Relaxed point defects in Ba4P2O (Cmce)

Each is one defect in a periodic cell, named by the atoms that it adds and removes. Nearby atoms may have rearranged, and its site needn't be the most stable one. Unless it was free, the lattice is the bulk crystal's, which may come from another functional.

One O vacancy (Ba32O7P16, charge +2), loosely relaxed in r2SCAN+rVV10:
55
Lattice="7.1271 0 -7.448 -7.1271 0 -7.448 0 16.5539 0" pbc="T T T"
P 0.005 6.103 -14.746
Ba -0.003 13.424 -14.579
Ba -1.822 0.217 -12.942
Ba 1.815 0.211 -12.933
Ba 0.005 5.371 -11.605
P 0.001 14.335 -11.416
O 0 8.271 -11.177
P 0.004 2.195 -11.081
P -3.56 10.507 -11.018
P 3.574 10.505 -11.02
Ba -3.563 2.988 -10.712
Ba 3.564 2.989 -10.716
Ba -0.005 11.184 -10.73
Ba -5.328 7.977 -9.326
Ba -1.779 7.953 -9.316
Ba 1.777 7.963 -9.313
Ba -1.771 16.2 -9.284
Ba 1.791 16.183 -9.265
Ba 0.01 2.931 -7.978
Ba -3.512 11.181 -7.905
Ba 3.511 11.186 -7.905
P -3.684 2.205 -7.576
P 3.664 2.205 -7.578
P -0.004 10.547 -7.591
O 0.001 0.001 -7.453
O -3.551 8.274 -7.451
O 3.552 8.279 -7.452
P 0.005 6.008 -7.311
P -3.658 14.35 -7.327
P 3.688 14.35 -7.328
Ba -3.512 5.371 -6.998
Ba 3.513 5.374 -6.997
Ba -0.012 13.623 -6.927
Ba -1.786 0.371 -5.639
Ba 1.776 0.354 -5.624
Ba -5.326 8.584 -5.574
Ba -1.776 8.591 -5.59
Ba 1.781 8.601 -5.587
Ba 5.329 8.576 -5.577
Ba 0.004 5.371 -4.173
Ba -3.566 13.566 -4.185
Ba 3.564 13.568 -4.196
P -3.572 6.049 -3.883
P 3.561 6.048 -3.883
P 0.001 14.36 -3.823
O -3.562 0 -3.728
O 3.564 0 -3.728
O 0.001 8.284 -3.726
P 0.004 2.219 -3.487
Ba -0.008 11.183 -3.299
Ba -1.812 16.342 -1.97
Ba 1.825 16.337 -1.961
Ba -1.799 7.971 -1.88
Ba 0.002 3.133 -0.324
P -0.002 10.452 -0.157

One O vacancy (Ba32O7P16, charge +1, atomic moments summing to 0.3 μB), relaxed in r2SCAN+rVV10:
55
Lattice="7.1271 0 -7.448 -7.1271 0 -7.448 0 16.5539 0" pbc="T T T"
P 0.004 6.091 -14.719
Ba -0.002 13.454 -14.463
Ba -1.802 0.274 -12.986
Ba 1.781 0.271 -12.961
Ba 0.008 5.365 -11.608
P 0.005 14.328 -11.354
O 0.001 8.281 -11.17
P -0.002 2.21 -11.04
P -3.552 10.512 -11.023
P 3.568 10.513 -11.023
Ba -3.56 2.957 -10.72
Ba 3.566 2.955 -10.72
Ba -0.006 11.19 -10.71
Ba -1.787 7.951 -9.32
Ba 1.782 7.96 -9.313
Ba -1.768 16.22 -9.305
Ba 1.8 16.211 -9.274
Ba 0.01 2.928 -7.927
Ba -3.54 11.188 -7.905
Ba 3.54 11.189 -7.906
P -3.643 2.218 -7.589
P 3.618 2.215 -7.589
P -0.002 10.53 -7.592
O 0.001 0.001 -7.452
O -3.557 8.277 -7.452
O 3.559 8.276 -7.452
P 0.004 6.025 -7.311
P -3.613 14.339 -7.315
P 3.646 14.336 -7.315
Ba -3.54 5.366 -6.998
Ba 3.54 5.366 -6.998
Ba -0.011 13.626 -6.977
Ba -1.797 0.344 -5.629
Ba 1.771 0.335 -5.6
Ba -5.341 8.595 -5.586
Ba -1.78 8.595 -5.592
Ba 1.789 8.604 -5.584
Ba 5.348 8.587 -5.593
Ba 0.005 5.364 -4.193
Ba -3.565 13.6 -4.183
Ba 3.56 13.598 -4.184
P -3.567 6.042 -3.88
P 3.554 6.043 -3.88
P 0.004 14.344 -3.864
O -3.562 0 -3.728
O 3.565 -0.001 -3.728
O 0 8.273 -3.735
P -0.002 2.227 -3.55
Ba -0.007 11.19 -3.296
Ba -1.785 7.96 -1.87
Ba 1.78 7.968 -1.864
Ba -1.778 16.283 -1.943
Ba 1.805 16.28 -1.917
Ba 0.002 3.101 -0.441
P -0.003 10.464 -0.184

One P vacancy (Ba32O8P15, charge +3), relaxed in r2SCAN+rVV10:
55
Lattice="7.1271 0 -7.448 -7.1271 0 -7.448 0 16.5539 0" pbc="T T T"
P 0.036 6.003 -14.718
Ba 0.084 13.514 -14.52
Ba 1.779 8.671 -13.024
Ba 0.075 5.476 -11.587
P 0.036 14.467 -11.306
O 3.528 0.28 -11.151
O 0.002 7.982 -11.223
O -3.483 0.34 -11.131
P -3.468 10.487 -11.012
P 3.575 10.496 -11.025
Ba -0.097 11.293 -10.764
Ba -3.842 2.962 -10.717
Ba -1.792 7.906 -9.309
Ba 5.325 7.869 -9.311
Ba -5.352 8.038 -9.298
Ba 1.769 8.05 -9.301
Ba -1.887 16.204 -9.191
Ba 1.863 16.28 -9.225
Ba -3.475 11.141 -7.87
Ba 3.666 11.134 -7.888
P -3.488 2.214 -7.575
P 3.647 2.174 -7.631
P -0.05 10.497 -7.646
O -0.012 0.257 -7.523
O 3.576 8.395 -7.479
O -3.587 8.321 -7.449
Ba -0.229 2.954 -7.341
P 0.064 6.084 -7.261
P -3.652 14.319 -7.284
P 3.561 14.323 -7.277
Ba 3.46 5.298 -7.052
Ba -3.716 5.369 -7.022
Ba 0.117 13.501 -7.035
Ba -5.21 0.179 -5.752
Ba 5.292 0.02 -5.676
Ba 1.847 0.312 -5.636
Ba -1.788 8.509 -5.603
Ba 5.344 8.519 -5.6
Ba 1.797 8.658 -5.593
Ba -1.713 0.024 -5.517
Ba 0.104 5.51 -4.132
Ba -3.649 13.505 -4.117
Ba 3.438 13.492 -4.111
P -3.641 6.029 -3.89
P 3.524 6.051 -3.907
P 0.049 14.29 -3.885
P 0.015 2.272 -3.743
O -0.011 8.345 -3.711
Ba -3.198 2.926 -3.373
Ba -0.124 11.128 -3.282
Ba 1.744 16.282 -1.962
Ba -1.783 16.212 -1.876
Ba -0.112 2.926 -0.565
O 0.007 0.226 -0.062
P -0.034 10.49 -0.15

One P vacancy (Ba32O8P15, charge +1), relaxed in r2SCAN+rVV10:
55
Lattice="7.1271 0 -7.448 -7.1271 0 -7.448 0 16.5539 0" pbc="T T T"
O 0.001 16.529 -14.886
P -0.006 6.034 -14.759
Ba -0.011 13.634 -14.435
Ba 1.741 0.316 -12.99
Ba -1.769 8.555 -13.041
Ba 1.78 8.575 -13.027
Ba 0.014 5.345 -11.65
P 0.018 14.395 -11.291
O 0.002 7.958 -11.225
O -3.563 0.165 -11.147
O 3.551 0.176 -11.142
P -3.524 10.523 -11.024
P 3.541 10.527 -11.025
Ba -0.008 11.283 -10.752
Ba -3.747 2.911 -10.736
Ba 3.758 2.914 -10.725
Ba -5.35 7.938 -9.303
Ba -1.787 7.97 -9.33
Ba 1.775 7.96 -9.316
Ba -5.31 16.227 -9.257
Ba -1.792 16.251 -9.311
Ba 1.88 16.225 -9.205
Ba 0.043 2.947 -7.863
Ba -3.587 11.181 -7.887
Ba 3.578 11.175 -7.885
P -0.002 10.508 -7.653
P -3.609 2.222 -7.588
P 3.54 2.224 -7.588
O 0.001 0.255 -7.523
O -3.576 8.253 -7.442
O 3.572 8.267 -7.444
P 0 6.06 -7.285
P -3.522 14.321 -7.281
P 3.579 14.311 -7.276
Ba -3.539 5.356 -7.005
Ba 3.564 5.357 -6.998
Ba -0.015 13.554 -7.035
Ba -1.829 0.283 -5.65
Ba 5.249 0.272 -5.679
Ba -1.781 8.591 -5.6
Ba 1.79 8.603 -5.585
Ba 1.708 0.287 -5.534
Ba 0.007 5.39 -4.174
Ba -3.539 13.603 -4.161
Ba 3.511 13.596 -4.152
P -3.556 6.038 -3.884
P 3.542 6.04 -3.882
P 0.01 14.304 -3.905
O -0.001 8.274 -3.728
P -0.017 2.226 -3.582
Ba -0.014 11.169 -3.259
Ba -1.792 7.937 -1.873
Ba -1.72 16.253 -1.922
Ba 0.014 2.964 -0.493
P 0 10.524 -0.137

One P vacancy (Ba32O8P15, charge -1), relaxed in r2SCAN+rVV10:
55
Lattice="7.1271 0 -7.448 -7.1271 0 -7.448 0 16.5539 0" pbc="T T T"
O -0.003 16.544 -14.874
P 0.007 6.061 -14.712
Ba -0.003 13.641 -14.459
Ba -1.782 8.567 -13.029
Ba 1.782 8.577 -13.028
Ba 0.005 5.294 -11.606
P -0.008 14.4 -11.309
O 0 8.179 -11.186
P -3.557 10.517 -11.012
P 3.566 10.516 -11.01
Ba -3.8 2.932 -10.78
Ba 3.793 2.928 -10.785
Ba 0 11.27 -10.74
Ba -5.347 7.976 -9.304
Ba -1.786 7.959 -9.316
Ba 1.786 7.96 -9.314
Ba 5.346 7.965 -9.305
Ba -1.838 16.237 -9.279
Ba 1.839 16.236 -9.27
Ba -3.562 11.219 -7.88
Ba 3.573 11.215 -7.879
Ba 0.01 2.955 -7.815
P -3.557 2.215 -7.621
P 3.533 2.213 -7.624
P -0.004 10.512 -7.626
O -0.004 0.022 -7.492
O -3.566 8.302 -7.452
O 3.566 8.296 -7.451
P 0.002 6.048 -7.291
P -3.576 14.337 -7.292
P 3.572 14.333 -7.293
Ba 0.004 13.632 -7.067
Ba -3.572 5.314 -7.014
Ba 3.581 5.307 -7.009
Ba -5.32 0.269 -5.606
Ba -1.775 0.289 -5.607
Ba 1.758 0.286 -5.594
Ba 5.297 0.28 -5.624
Ba -1.787 8.585 -5.589
Ba 1.786 8.588 -5.59
Ba 0 5.37 -4.171
Ba -3.532 13.635 -4.138
Ba 3.538 13.635 -4.141
P -3.549 6.049 -3.88
P 3.539 6.052 -3.876
P -0.005 14.33 -3.906
O 3.538 0 -3.732
O -0.002 8.282 -3.727
O -3.544 16.55 -3.734
P -0.004 2.235 -3.576
Ba -0.002 11.22 -3.282
Ba -1.759 16.247 -1.87
Ba 1.759 16.24 -1.862
Ba 0.004 2.97 -0.412
P -0.006 10.518 -0.149

One P vacancy (Ba32O8P15, charge +2, atomic moments summing to 0.2 μB), relaxed in r2SCAN+rVV10:
55
Lattice="7.1271 0 -7.448 -7.1271 0 -7.448 0 16.5539 0" pbc="T T T"
P 0.036 6.021 -14.729
Ba 0.088 13.547 -14.477
Ba 1.781 8.653 -13.019
Ba 0.089 5.407 -11.607
P 0.025 14.423 -11.307
O 0.003 7.982 -11.216
O 3.545 0.225 -11.149
O -3.521 0.261 -11.132
P -3.472 10.499 -11.017
P 3.572 10.507 -11.026
Ba 3.868 2.909 -10.8
Ba -0.091 11.277 -10.76
Ba -3.762 2.929 -10.72
Ba -1.794 7.904 -9.32
Ba 5.327 7.88 -9.316
Ba 1.766 8.041 -9.304
Ba 5.33 16.209 -9.293
Ba 1.829 16.286 -9.261
Ba -1.88 16.2 -9.202
Ba 3.663 11.143 -7.881
Ba -3.48 11.155 -7.872
P -3.484 2.227 -7.577
P 3.648 2.193 -7.622
Ba -0.194 2.948 -7.608
P -0.048 10.504 -7.642
O -0.01 0.233 -7.519
O 3.574 8.381 -7.473
O -3.586 8.303 -7.446
P 0.054 6.067 -7.264
P -3.651 14.322 -7.268
P 3.543 14.327 -7.268
Ba 3.467 5.299 -7.04
Ba -3.695 5.361 -7.017
Ba 0.111 13.524 -7.031
Ba -5.233 0.262 -5.718
Ba 5.326 0.101 -5.624
Ba 1.84 0.346 -5.648
Ba -1.784 8.521 -5.602
Ba 5.348 8.506 -5.595
Ba 1.795 8.655 -5.587
Ba -1.706 0.092 -5.52
Ba 0.088 5.445 -4.15
Ba -3.638 13.542 -4.128
Ba 3.443 13.527 -4.127
P -3.616 6.031 -3.887
P 3.503 6.047 -3.904
P 0.031 14.295 -3.894
P 0.02 2.26 -3.691
O -0.012 8.366 -3.707
Ba -0.114 11.143 -3.27
Ba 1.771 8.031 -1.852
Ba 1.73 16.273 -1.947
Ba -0.103 2.927 -0.526
P -0.034 10.504 -0.135
O 0.007 0.186 -0.046

One Ba vacancy (Ba31O8P16, charge -2), relaxed in r2SCAN+rVV10:
55
Lattice="7.1271 0 -7.448 -7.1271 0 -7.448 0 16.5539 0" pbc="T T T"
P 0.137 6.072 -14.674
Ba 0.132 13.602 -14.439
Ba 1.752 0.244 -13.048
Ba 0.19 5.237 -11.457
P -0.06 2.209 -11.277
P 0.025 14.349 -11.276
O -0.009 8.467 -11.155
P -3.562 10.517 -11.081
P 3.581 10.532 -11.037
Ba -0.116 11.201 -10.778
Ba -3.303 2.891 -10.678
Ba 3.723 2.882 -10.721
Ba 1.829 8.136 -9.367
Ba 1.663 0.16 -9.294
Ba -1.74 7.942 -9.283
Ba -5.291 8.02 -9.345
Ba 5.308 16.122 -9.324
Ba -1.793 16.231 -9.307
Ba 5.407 7.867 -9.234
Ba -3.451 11.2 -7.91
Ba 3.687 11.193 -7.857
P -3.787 2.215 -7.608
P 3.784 2.218 -7.621
P -0.063 10.463 -7.63
O 3.563 8.431 -7.483
O -3.536 8.476 -7.49
O -0.016 16.225 -7.41
O 7.107 16.234 -7.435
P 0.011 6.074 -7.299
P -3.602 14.335 -7.315
P 3.47 14.332 -7.324
Ba 3.205 5.199 -7.095
Ba -3.362 5.202 -7.026
Ba 0.115 13.649 -7.03
Ba -1.788 0.423 -5.706
Ba 1.717 0.534 -5.652
Ba -5.387 8.596 -5.652
Ba 5.305 0.139 -5.637
Ba 1.724 8.647 -5.641
Ba 5.292 8.354 -5.546
Ba -1.826 8.522 -5.529
Ba 0.116 5.246 -4.2
Ba 3.387 13.682 -4.176
Ba -3.64 13.708 -4.117
P -3.55 6.013 -3.854
P 3.51 5.997 -3.906
P 0.003 14.314 -3.881
O 3.511 16.551 -3.764
O -3.567 0.013 -3.74
O -0.004 8.418 -3.676
P -0.079 2.227 -3.462
Ba -0.096 11.182 -3.26
Ba 1.705 16.381 -1.906
Ba -0.038 2.987 -0.269
P -0.062 10.462 -0.134

One interstitial O atom (Ba32O9P16, charge -2), relaxed in r2SCAN+rVV10:
57
Lattice="7.1271 0 -7.448 -7.1271 0 -7.448 0 16.5539 0" pbc="T T T"
Ba -0.197 13.682 -14.483
Ba 1.696 0.131 -12.973
Ba -0.34 4.979 -11.78
P -0.088 14.304 -11.34
O -3.55 0.261 -11.168
O 0.028 8.509 -11.141
P -3.605 10.564 -11.082
P 3.508 10.507 -11.029
P 0.252 2.069 -10.752
Ba 3.374 2.91 -10.831
Ba -3.684 2.995 -10.766
Ba 0.176 11.178 -10.744
Ba 1.834 7.79 -9.372
Ba -1.736 16.37 -9.379
Ba -1.714 8.028 -9.299
Ba 1.786 16.098 -9.283
Ba -5.337 16.314 -9.286
Ba 5.314 16.392 -9.286
Ba -3.673 11.219 -7.892
Ba 3.407 11.178 -7.878
P 3.232 2.076 -7.83
Ba 0.151 2.924 -7.757
P -3.657 2.262 -7.562
P 0.043 10.503 -7.592
O -3.535 8.481 -7.486
O 3.564 8.501 -7.51
O 7.101 0.125 -7.448
P -6.988 6.167 -7.437
O -0.049 16.338 -7.395
P -0.108 6.046 -7.26
P 3.642 14.309 -7.267
P -3.528 14.358 -7.317
Ba -3.45 5.366 -7.076
Ba -0.148 13.629 -7.005
Ba 3.968 4.986 -6.928
O 5.515 3.479 -5.773
Ba 1.755 8.341 -5.678
Ba 1.796 0.123 -5.59
Ba -1.821 0.383 -5.612
Ba 5.328 0.905 -5.623
Ba -5.378 8.402 -5.628
Ba -1.806 8.717 -5.56
Ba 5.321 8.671 -5.562
Ba -3.428 13.628 -4.157
Ba 3.749 13.666 -4.158
Ba -0.122 5.348 -4.094
P -3.416 6.038 -3.925
P 3.571 6.125 -3.85
P -0.036 14.356 -3.846
O -3.549 16.345 -3.773
O 0.01 8.474 -3.723
P 0.039 2.246 -3.617
Ba 0.137 11.216 -3.31
Ba 1.857 8.062 -1.942
Ba -1.733 8.068 -1.821
Ba 0.103 3.03 -0.377
P 0.051 10.558 -0.132

One interstitial O atom (Ba32O9P16, charge -1, atomic moments summing to 0.5 μB), relaxed in r2SCAN+rVV10:
57
Lattice="7.1271 0 -7.448 -7.1271 0 -7.448 0 16.5539 0" pbc="T T T"
Ba -0.166 13.661 -14.495
Ba 1.749 8.43 -13.065
Ba 1.73 0.119 -12.994
Ba -0.34 4.99 -11.788
P -0.105 14.335 -11.368
O -3.554 0.296 -11.156
O 0.026 8.519 -11.139
P -3.613 10.563 -11.074
P 3.519 10.508 -11.023
Ba 3.505 2.965 -10.929
Ba -3.706 3.006 -10.757
P 0.356 2.101 -10.686
Ba 0.158 11.183 -10.745
Ba 1.829 7.795 -9.366
Ba -1.71 8.041 -9.299
Ba 1.784 16.037 -9.298
Ba -5.338 16.292 -9.291
Ba -1.75 16.359 -9.345
Ba 5.326 16.358 -9.315
P 3.173 2.105 -7.92
Ba -3.657 11.209 -7.906
Ba 3.424 11.184 -7.876
Ba 0.038 2.971 -7.682
P 0.032 10.509 -7.597
O 7.105 0.184 -7.459
P -3.612 2.277 -7.538
O -3.536 8.455 -7.484
O 3.564 8.509 -7.51
P -7.016 6.153 -7.413
O -0.038 16.293 -7.397
P -0.094 6.066 -7.257
P -3.552 14.347 -7.342
P 3.658 14.34 -7.245
Ba -3.479 5.428 -7.078
Ba -0.139 13.603 -6.984
Ba 3.95 5.006 -6.914
O 5.459 3.378 -5.729
Ba 1.76 8.385 -5.679
Ba 1.78 0.106 -5.585
Ba -1.81 0.319 -5.609
Ba 5.323 0.806 -5.612
Ba -1.803 8.728 -5.562
Ba 5.321 8.688 -5.561
Ba -3.43 13.599 -4.2
Ba -0.092 5.416 -4.096
Ba 3.73 13.642 -4.137
P -3.422 6.066 -3.933
P 3.566 6.129 -3.85
P -0.008 14.345 -3.832
O -3.546 16.283 -3.781
O 0.009 8.444 -3.721
P 0.009 2.268 -3.638
Ba 0.122 11.205 -3.303
Ba 1.848 8.064 -1.932
Ba -1.741 8.075 -1.82
Ba 0.109 3.025 -0.383
P 0.051 10.56 -0.135

One interstitial P atom (Ba32O8P17, charge +1), relaxed in r2SCAN+rVV10:
57
Lattice="7.1271 0 -7.448 -7.1271 0 -7.448 0 16.5539 0" pbc="T T T"
Ba -0.44 13.545 -14.414
Ba -1.716 8.657 -13.084
Ba 0.144 5.418 -11.772
P 0.67 2.226 -11.589
O 0.029 8.151 -11.224
P -0.248 14.343 -11.215
O -3.612 0.34 -11.089
P -3.541 10.514 -11.019
P 3.528 10.523 -10.977
Ba 0.082 11.256 -10.738
Ba 3.91 3.292 -10.432
Ba -1.804 7.962 -9.371
Ba 1.796 16.18 -9.366
Ba -5.379 7.901 -9.251
Ba 1.739 7.92 -9.262
Ba 5.307 8.141 -9.335
Ba -1.859 16.308 -9.259
Ba 5.308 16.369 -9.322
Ba 0.399 2.993 -8.155
Ba -3.647 11.217 -7.909
Ba 3.39 11.203 -7.885
P -4.178 2.107 -7.566
P 0.034 10.517 -7.61
O -0.086 0.479 -7.539
P 3.483 2.254 -7.469
P 7 6.106 -7.381
O -3.553 8.124 -7.424
O 3.55 8.279 -7.414
P -3.37 14.297 -7.428
O 7.018 16.14 -7.399
P -0.029 6.006 -7.295
P 3.457 14.352 -7.232
Ba -0.038 13.597 -7.077
Ba -3.49 5.39 -6.997
Ba 3.634 5.458 -6.91
Ba 1.652 0.22 -5.577
Ba 5.309 0.368 -5.551
Ba -1.964 0.632 -5.613
P -4.798 2.924 -5.562
Ba -1.752 8.643 -5.621
Ba -5.352 16.211 -5.608
Ba 1.834 8.597 -5.523
Ba -5.276 8.654 -5.54
Ba -0.039 5.466 -4.181
Ba -3.156 13.556 -4.24
Ba 3.538 13.6 -4.07
P -3.509 6.229 -3.872
P 0.009 14.312 -3.924
P 3.553 6.037 -3.844
O -3.522 16.093 -3.754
O 0.011 8.279 -3.739
P -0.084 2.284 -3.493
Ba 3.097 2.963 -3.267
Ba 0.117 11.184 -3.268
Ba 1.667 16.118 -1.854
Ba -0.099 3.022 -0.266
P 0.095 10.513 -0.174

One interstitial P atom (Ba32O8P17, charge +3), relaxed in r2SCAN+rVV10:
57
Lattice="7.1271 0 -7.448 -7.1271 0 -7.448 0 16.5539 0" pbc="T T T"
Ba -0.094 13.635 -14.412
Ba -1.689 8.674 -12.988
Ba 1.537 0.305 -12.916
Ba 0.473 5.532 -11.965
O 0.157 8.139 -11.25
P -0.105 14.413 -11.239
O 3.38 0.303 -11.12
P -3.503 10.436 -11.102
P 3.565 10.493 -10.991
P -0.441 2.614 -10.919
P -2.76 5.515 -10.877
Ba 0.171 11.229 -10.771
Ba 3.57 2.926 -10.631
P -1.553 4.094 -9.814
Ba -5.03 7.832 -9.527
Ba 2.076 7.893 -9.447
Ba -1.879 16.511 -9.315
Ba -5.409 16.021 -9.206
Ba 1.786 16.192 -9.157
Ba -1.398 8.013 -9.13
Ba -3.584 11.162 -7.997
Ba 3.521 11.312 -7.854
P -3.956 2.127 -7.711
P 0.087 10.542 -7.651
P -6.933 6.031 -7.574
O -3.442 8.467 -7.585
O -0.103 0.111 -7.457
P 3.413 2.259 -7.519
Ba 0.243 2.922 -7.472
O 7.007 16.552 -7.457
O 3.693 7.994 -7.333
P -3.606 14.321 -7.262
Ba -3.342 5.151 -7.232
P 3.577 14.356 -7.244
P 0.274 6.09 -7.101
Ba -0.286 13.586 -7.098
Ba 3.777 5.363 -6.911
Ba -5.276 8.64 -5.775
Ba 1.728 8.67 -5.776
Ba -2.053 0.348 -5.694
Ba 5.09 0.312 -5.725
Ba -1.802 8.623 -5.514
Ba 1.497 16.419 -5.465
Ba -3.541 13.549 -4.163
P -3.439 6.049 -4.05
Ba 3.739 13.571 -4.096
Ba -0.32 5.459 -4.01
P -0.235 14.252 -3.894
O 3.407 0.027 -3.719
P -0.246 2.239 -3.718
O 0.131 8.22 -3.738
Ba 2.911 2.641 -3.574
Ba 0.128 11.202 -3.295
Ba -1.818 16.282 -1.976
Ba -1.561 8.193 -1.734
Ba -0.052 2.875 -0.544
P 0.025 10.556 -0.141

One interstitial P atom (Ba32O8P17, charge -1), relaxed in r2SCAN+rVV10:
57
Lattice="7.1271 0 -7.448 -7.1271 0 -7.448 0 16.5539 0" pbc="T T T"
P 0.001 6.19 -14.745
Ba 0.081 13.631 -14.508
Ba 1.627 8.637 -13.19
Ba -1.442 0.449 -12.92
P 0.801 2.821 -12.621
Ba -0.144 5.447 -11.493
P 0.03 14.333 -11.366
O -3.446 16.512 -11.246
O -0.038 8.415 -11.147
P 3.506 10.526 -11.036
Ba 3.402 2.907 -10.772
Ba -3.524 2.95 -10.765
Ba 0.03 11.21 -10.722
P -0.006 2.339 -10.631
Ba 1.881 8.012 -9.454
Ba 1.716 16.247 -9.444
Ba -1.706 7.904 -9.153
Ba -1.822 16.213 -9.198
Ba 5.263 16.224 -9.184
Ba -3.477 11.181 -7.946
Ba 3.615 11.225 -7.897
P -3.277 2.18 -7.695
P 3.698 2.271 -7.607
Ba -0.065 3.007 -7.649
P -0.1 10.512 -7.624
O 3.536 8.293 -7.459
O -3.589 8.464 -7.476
O -7.076 16.26 -7.491
P -3.5 14.25 -7.396
O 0.063 16.359 -7.406
P 0.128 6.086 -7.294
P 3.541 14.297 -7.348
Ba 3.49 5.428 -7.062
Ba 0.065 13.648 -6.987
Ba -4.004 5.083 -6.786
Ba -5.05 0.107 -5.897
Ba 2.037 0.274 -5.78
Ba 1.653 8.655 -5.724
Ba -1.933 8.511 -5.479
Ba 5.21 8.608 -5.471
Ba -1.559 0.305 -5.424
Ba -0.023 5.421 -4.177
Ba -3.498 13.638 -4.206
Ba 3.714 13.707 -4.189
P 3.602 6.063 -3.906
P -0.021 14.329 -3.851
P -3.454 6.038 -3.781
O 0.007 8.254 -3.752
O -3.528 16.467 -3.765
P 0.226 2.274 -3.71
P 3.47 10.567 -3.628
Ba 0.066 11.237 -3.314
Ba 1.709 16.36 -2.06
Ba 1.889 7.978 -1.99
Ba -1.689 8.048 -1.769
Ba -0.278 3.157 -0.609
P -0.109 10.52 -0.199

One interstitial P atom (Ba32O8P17, charge +2, atomic moments summing to 0.4 μB), relaxed in r2SCAN+rVV10:
57
Lattice="7.1271 0 -7.448 -7.1271 0 -7.448 0 16.5539 0" pbc="T T T"
Ba -0.068 13.661 -14.328
Ba -1.736 8.583 -12.92
Ba 1.368 0.453 -12.751
Ba 0.541 5.518 -12.001
O 0.209 8.151 -11.26
P -0.1 14.378 -11.196
O 3.372 0.184 -11.146
P -0.578 2.649 -11.081
P -2.881 5.641 -11.127
P -3.476 10.475 -11.129
P 3.614 10.509 -11.02
Ba 0.117 11.187 -10.81
Ba 3.641 2.897 -10.73
P -1.58 4.306 -10.016
Ba -4.942 7.879 -9.603
Ba 2.139 7.979 -9.498
Ba -1.839 16.409 -9.357
Ba -1.324 7.8 -9.117
Ba -5.394 16.057 -9.086
Ba 1.816 16.186 -9.106
Ba -3.389 11.115 -8.018
Ba 3.623 11.284 -7.866
Ba 0.133 2.974 -7.694
P 0.056 10.494 -7.707
P 3.375 2.245 -7.634
P -6.77 6.02 -7.62
O -3.377 8.398 -7.601
O -0.11 0.234 -7.485
P -4.032 2.125 -7.536
O 3.692 8.03 -7.354
O 6.968 16.442 -7.36
P -3.521 14.252 -7.327
Ba -3.378 5.155 -7.224
P 3.502 14.331 -7.216
Ba -0.125 13.543 -7.07
P 0.349 6.087 -7.01
Ba 3.582 5.349 -6.946
Ba -2.119 0.283 -5.753
Ba -5.261 8.666 -5.829
Ba 1.735 8.717 -5.784
Ba 4.964 0.313 -5.749
Ba -1.778 8.556 -5.487
Ba 1.409 0.067 -5.395
Ba -3.57 13.586 -4.213
Ba 3.597 13.604 -4.075
Ba -0.217 5.423 -3.994
P -3.378 6.039 -4.028
P -0.164 14.255 -3.887
O 3.365 0.034 -3.669
O 0.153 8.298 -3.712
P -0.264 2.223 -3.612
Ba 2.97 2.677 -3.306
Ba 0.07 11.187 -3.218
Ba -1.798 16.239 -1.974
Ba -1.495 8.095 -1.681
Ba -0.147 2.9 -0.44
P -0.041 10.549 -0.079

One interstitial Ba atom (Ba33O8P16, charge +2), relaxed in r2SCAN+rVV10:
57
Lattice="7.1271 0 -7.448 -7.1271 0 -7.448 0 16.5539 0" pbc="T T T"
P 0.181 5.987 -14.603
Ba 0.235 13.604 -14.436
Ba 1.755 0.461 -12.973
P 0.088 14.348 -11.313
O 0.048 8.174 -11.167
P -0.157 2.303 -11.05
Ba 0.626 5.526 -11.098
P -3.532 10.5 -11.095
P 3.716 10.55 -11.007
Ba -0.293 11.273 -10.856
Ba 3.915 2.867 -10.768
Ba -3.753 2.795 -10.557
Ba -1.815 7.876 -9.359
Ba 1.812 8.615 -9.347
Ba -5.335 16.095 -9.315
Ba -1.78 16.175 -9.346
Ba 1.793 16.434 -9.319
Ba -0.334 2.866 -7.877
Ba -3.47 11.173 -7.911
Ba 3.864 11.272 -7.795
P -0.145 10.532 -7.656
P 3.724 2.303 -7.594
Ba 2.947 5.525 -7.559
O -7.079 0.083 -7.487
O -0.025 0.22 -7.509
P -3.57 2.216 -7.528
O 3.53 8.171 -7.482
P -0.084 6.068 -7.432
O -3.572 8.218 -7.441
P -3.568 14.274 -7.278
P 3.491 14.345 -7.338
Ba 0.104 13.57 -7.105
Ba -3.634 5.385 -6.896
Ba 1.81 0.455 -5.66
Ba -1.78 0.035 -5.605
Ba 5.344 0.038 -5.603
Ba 5.351 4.091 -5.607
Ba 5.331 8.314 -5.578
Ba -1.794 8.535 -5.575
Ba -5.35 8.699 -5.621
Ba 1.762 8.697 -5.617
Ba 0.088 5.381 -4.293
Ba 3.339 13.602 -4.206
Ba -3.657 13.58 -4.093
P 3.408 5.981 -4.039
P 0.024 14.276 -3.923
O 0.023 8.214 -3.752
O 3.524 0.073 -3.707
O -3.524 0.223 -3.69
P 0.02 2.213 -3.66
P -3.467 6.077 -3.743
Ba -0.078 11.176 -3.284
Ba 1.811 7.963 -1.897
Ba -1.76 16.179 -1.864
Ba -1.691 7.865 -1.794
Ba 0.208 2.796 -0.642
P -0.037 10.504 -0.106
